Relaxed surfaces of Cu3SbS4 (I-42m)

Miller indices refer to the conventional cell with roughly a = 5.4 Å, c = 10.8 Å. A slab's termination, or an adsorbate's site, needn't be the most stable one. Unless it was free, the lattice is the bulk crystal's, which may come from another functional.

A (102) slab with N added as an adsorbate (Cu12NS16Sb4), relaxed in RPBE with the first 16 atoms held:
33
Lattice="5.5018 0 0 0 15.5382 0 0 0 20.3194" pbc="T T F"
Sb 0.23 3.86 5.771
S 4.134 1.982 5.949
S 4.139 5.735 6.013
S 4.217 9.658 6.029
S 4.289 13.666 6.044
Cu 5.232 0.079 6.453
Cu 5.17 7.648 6.515
Cu 5.1 11.697 6.5
S 1.577 0.023 7.783
Cu 2.883 13.592 7.811
Cu 2.847 2.022 7.879
Cu 2.797 5.692 7.906
S 1.323 11.818 7.932
S 1.415 3.851 8.014
S 1.394 7.569 7.967
Sb 2.774 9.688 8.01
Sb 0 0.015 9.799
S 4.168 5.786 9.83
S 4.132 2.104 9.852
Cu 0.065 3.965 9.926
S 4.07 13.424 9.877
Cu 0.159 7.611 9.989
S 4.459 9.658 10.05
Cu 0.191 11.715 10.009
Cu 2.293 13.628 11.234
Cu 2.429 1.948 11.289
Cu 2.81 9.077 11.408
N 1.451 11.939 11.468
S 1.365 3.833 11.847
S 1.342 0.027 11.864
S 1.386 7.504 11.991
Sb 3.036 5.622 12.088
S 1.926 10.888 12.547

A (102) slab with N added as an adsorbate (Cu12NS16Sb4), relaxed in RPBE with the first 16 atoms held:
33
Lattice="5.5018 0 0 0 15.5382 0 0 0 20.3194" pbc="T T F"
Sb 0.23 3.86 5.771
S 4.134 1.982 5.949
S 4.139 5.735 6.013
S 4.217 9.658 6.029
S 4.289 13.666 6.044
Cu 5.232 0.079 6.453
Cu 5.17 7.648 6.515
Cu 5.1 11.697 6.5
S 1.577 0.023 7.783
Cu 2.883 13.592 7.811
Cu 2.847 2.022 7.879
Cu 2.797 5.692 7.906
S 1.323 11.818 7.932
S 1.415 3.851 8.014
S 1.394 7.569 7.967
Sb 2.774 9.688 8.01
Sb 0.077 0.06 9.82
S 4.169 2.129 9.832
S 4.143 5.797 9.833
Cu 0.072 4.005 9.939
Cu 0.075 11.586 9.905
S 4.161 13.47 9.914
Cu 0.171 7.581 9.971
S 4.352 9.595 10.043
Cu 2.488 2.044 11.281
Cu 2.595 9.169 11.318
Cu 2.643 13.856 11.531
S 1.332 11.092 11.794
S 1.401 0.147 11.9
S 1.373 3.887 11.862
S 1.297 7.543 12.02
Sb 3.006 5.707 12.093
N 2.201 12.252 12.331
